Crystal record: Ba4Mg4Bi2SbAsH4 (Pm)

Ba4Mg4Bi2SbAsH4 was built from BaMgBiH (P4/nmm; itself a constructed crystal) by making a 2 + 2 superlattice of Bi and Sb (100) planes (on the ordered crystal's own axes), then replacing 50% of the Sb by As in an ordered pattern.

VASP relaxed the cell in r2SCAN, with PBE PAW potentials (H, Mg, As, Sb, Ba_sv_GW, Bi_d), a 520 eV cutoff, Gaussian smearing of 0.02 eV. That geometry also served for the hybrid HSE06 (VASP). A copy was also relaxed with PBEsol (VASP).

Computing times, on virtual CPUs of a shared Intel Xeon server
Method | k-points | One run
r2SCAN (VASP) | 5×3×3 | 3.9 min on 4 CPUs
PBEsol (VASP) | 5×3×3 | 5.2 min on 2 CPUs
rSCAN (VASP) | 5×3×3 | 4.1 min on 4 CPUs
MS-PBEl (VASP) | 5×3×3 | 3.5 min on 4 CPUs
HSE06 (VASP) | 3×2×2 | 3.2 min on 12 CPUs
One run is the wall time to compute the 16-atom cell from scratch, at fixed geometry with those k-points, plus any analysis of its bands, orbitals and charges, which differs between methods.

Spin-orbit coupling is left out of the properties listed below, though the crystal holds Bi and Sb.

Monoclinic, Pm (No. 6), with a = 9.254 Å, b = 4.626 Å, c = 9.571 Å, β = 90.0°
H 1a (0.996, 0, 0.501), 1a (0.504, 0, 0.503), 1b (0.749, 1/2, 0.500), 1b (0.251, 1/2, 0.504)
Mg 1a (0.992, 0, 0.994), 1a (0.508, 0, 0.996), 1b (0.749, 1/2, 0.990), 1b (0.251, 1/2, 0.000)
Ba 1a (0.748, 0, 0.355), 1a (0.252, 0, 0.364), 1b (0.993, 1/2, 0.643), 1b (0.507, 1/2, 0.645)
As 1a (0.749, 0, 0.836)
Bi 1a (0.250, 0, 0.811), 1b (0.999, 1/2, 0.183)
Sb 1b (0.502, 1/2, 0.176)

Method | Band gap (eV) | Formation energy (eV/atom) | Volume per atom (Å³) | Bulk modulus (GPa)
r2SCAN | 1.30 | −0.853 | 25.61 | 33
HSE06 | 1.47 | n/a | n/a | n/a
PBEsol | 0.65 | −0.724 | 24.29 | 34

In r2SCAN the gap is indirect. The hybrid DSH in the program VASP has no result, as it needs a permittivity, and no sound one was reached.

At 0 K, PBEsol finds no imaginary vibration at the zone centre.